Relaxed structures: Pm-3m CuAu3(111) on P6222 NbSi2(0001)

3 cells of CuAu3(111) on 4 of NbSi2(0001), with [11-2] along [11-20]; the film is strained by −2.3% and −2.3% in the plane and +2.9% along its normal. The learned potential PET-MAD placed the film on the substrate, for up to three pairs of terminations. DFT then relaxed up to 6 Å on each side of the interface, with the rest of the substrate held and the rest of the film rigid, and the same atoms of each slab alone.

The interface (45 Au, 15 Cu, 24 Nb and 48 Si atoms), relaxed in r2SCAN+rVV10:
132
Lattice="9.5691 0 0 -4.7846 8.2871 0 0 0 35.84" pbc="T T F"
Si -0.061 1.371 6.513
Si 4.723 1.371 6.513
Si 2.446 2.779 6.511
Si 7.231 2.779 6.511
Si -2.454 5.514 6.513
Si 2.331 5.514 6.513
Si 0.054 6.922 6.511
Si 4.839 6.922 6.511
Nb 2.393 0.003 6.573
Nb 7.178 0.003 6.573
Nb 0.001 4.147 6.573
Nb 4.786 4.147 6.573
Si 3.638 0.658 8.694
Si 8.423 0.658 8.694
Nb 1.192 2.074 8.709
Nb 5.977 2.074 8.709
Si -1.254 3.492 8.691
Si 3.531 3.492 8.691
Si 1.246 4.801 8.694
Si 6.031 4.801 8.694
Nb -1.2 6.218 8.709
Nb 3.585 6.218 8.709
Si -3.646 7.636 8.691
Si 1.138 7.636 8.691
Si 1.147 0.657 10.877
Si 5.932 0.657 10.877
Nb -1.196 2.074 10.876
Nb 3.589 2.074 10.876
Si 1.248 3.491 10.88
Si 6.032 3.491 10.88
Si -1.245 4.801 10.877
Si 3.54 4.801 10.877
Nb -3.588 6.218 10.876
Nb 1.196 6.218 10.876
Si -1.144 7.635 10.88
Si 3.64 7.635 10.88
Nb 2.394 0.004 13.068
Nb 7.177 0.003 13.066
Si 0 1.319 13.079
Si 4.789 1.318 13.081
Si 2.39 2.831 13.076
Si 7.178 2.832 13.088
Nb 0 4.146 13.069
Nb 4.784 4.146 13.067
Si -2.389 5.46 13.074
Si 2.392 5.458 13.085
Si 0.002 6.974 13.079
Si 4.784 6.976 13.079
Si 3.632 0.668 15.255
Si 8.418 0.67 15.258
Nb 1.196 2.074 15.275
Nb 5.978 2.074 15.289
Si -1.239 3.492 15.272
Si 3.54 3.472 15.252
Si 1.238 4.804 15.273
Si 6.027 4.824 15.251
Nb -1.198 6.218 15.27
Nb 3.595 6.22 15.279
Si -3.631 7.627 15.254
Si 1.155 7.619 15.261
Nb 3.624 2.062 17.411
Nb 8.352 2.089 17.407
Si 6.117 3.512 17.448
Si 3.452 4.791 17.43
Nb 1.214 6.202 17.421
Nb 5.953 6.241 17.409
Si -0.993 7.632 17.438
Si 5.961 0.633 17.492
Si 1.001 0.662 17.453
Si 1.416 3.42 17.499
Si -1.411 4.868 17.489
Si 3.618 7.657 17.49
Au -0.011 4.116 19.342
Cu 7.176 -0.001 19.426
Au 4.769 4.159 19.406
Au -2.373 8.275 19.355
Cu 2.389 2.753 19.829
Cu -2.387 5.524 19.825
Au 0.053 1.373 19.896
Au 4.827 1.378 19.892
Au 7.143 2.744 19.921
Au 2.36 5.538 19.944
Au -0.029 6.846 19.921
Au 4.75 6.93 19.896
Au 3.158 1.366 22.101
Au 0.838 2.844 22.14
Au 3.282 4.106 22.127
Au -1.51 4.194 22.114
Au 5.631 5.462 22.093
Cu 0.811 0.006 22.175
Au 5.605 0.005 22.199
Au 8.024 1.397 22.202
Cu 5.627 2.754 22.23
Cu 0.839 5.551 22.198
Au 3.239 6.899 22.243
Au -1.629 6.951 22.161
Au 1.623 1.374 24.532
Au 6.408 1.374 24.532
Cu -0.769 2.755 24.532
Au 4.015 2.755 24.532
Au 1.623 4.137 24.532
Au 6.408 4.137 24.532
Au -0.769 5.518 24.532
Cu 4.015 5.518 24.532
Au -3.162 6.899 24.532
Au 1.623 6.899 24.532
Cu -0.769 8.28 24.532
Au 4.015 8.28 24.532
Au 0.025 1.379 26.902
Au 4.81 1.37 26.903
Cu 2.417 2.758 26.928
Au 7.212 2.757 26.903
Au 0.025 4.132 26.903
Au 4.81 4.142 26.902
Cu -2.367 5.521 26.928
Au 2.427 5.519 26.903
Au 0.025 6.904 26.902
Au 4.809 6.895 26.903
Au -2.357 8.281 26.903
Cu 2.417 8.283 26.928
Cu 0.827 0 29.16
Cu 5.612 2.762 29.16
Cu 0.827 5.524 29.16
Au 3.213 1.387 29.368
Au 7.997 1.369 29.369
Au 0.837 2.759 29.368
Au -1.572 4.149 29.368
Au 3.212 4.131 29.369
Au 5.622 5.521 29.368
Au -1.572 6.893 29.369
Au 3.213 6.912 29.368
Au 0.837 8.284 29.368

The strained slab of Pm-3m CuAu3(111) alone (45 Au and 15 Cu atoms), relaxed in r2SCAN+rVV10:
60
Lattice="9.5691 0 0 -4.7846 8.2871 0 0 0 23.04" pbc="T T F"
Au 2.428 0.04 6.732
Au 0.055 1.41 6.733
Au 4.841 1.437 6.737
Au 7.213 2.802 6.732
Au 0.057 4.199 6.737
Au 4.84 4.173 6.733
Au 2.428 5.565 6.732
Au 0.055 6.935 6.733
Au 4.841 6.962 6.737
Cu 7.226 0.042 6.93
Cu 2.441 2.804 6.93
Cu -2.344 5.566 6.93
Cu 0.84 0.035 9.151
Au 5.617 0.033 9.167
Au 3.236 1.407 9.167
Au 8.018 1.417 9.168
Au 0.832 2.795 9.167
Cu 5.625 2.797 9.151
Au -1.549 4.17 9.167
Au 3.234 4.18 9.168
Cu 0.84 5.56 9.151
Au 5.617 5.558 9.167
Au -1.551 6.942 9.168
Au 3.236 6.932 9.167
Cu 4.024 0.027 11.52
Au 8.809 0.027 11.52
Au 1.632 1.408 11.52
Au 6.416 1.408 11.52
Cu -0.761 2.789 11.52
Au 4.024 2.789 11.52
Au 1.632 4.171 11.52
Au 6.416 4.171 11.52
Au -0.761 5.552 11.52
Cu 4.024 5.552 11.52
Au -3.153 6.933 11.52
Au 1.632 6.933 11.52
Au 2.436 0.028 13.891
Cu 7.21 0.03 13.915
Au 0.034 1.413 13.89
Au 4.818 1.404 13.891
Cu 2.426 2.792 13.915
Au 7.221 2.791 13.891
Au 0.034 4.166 13.891
Au 4.818 4.176 13.89
Cu -2.359 5.555 13.915
Au 2.436 5.553 13.891
Au 0.034 6.938 13.89
Au 4.818 6.929 13.891
Cu 0.836 0.034 16.147
Cu 5.62 2.796 16.147
Cu 0.836 5.558 16.147
Au 5.63 0.031 16.356
Au 3.222 1.421 16.356
Au 8.006 1.403 16.357
Au 0.846 2.793 16.356
Au -1.563 4.183 16.356
Au 3.221 4.165 16.357
Au 5.63 5.555 16.356
Au -1.564 6.927 16.357
Au 3.222 6.946 16.356
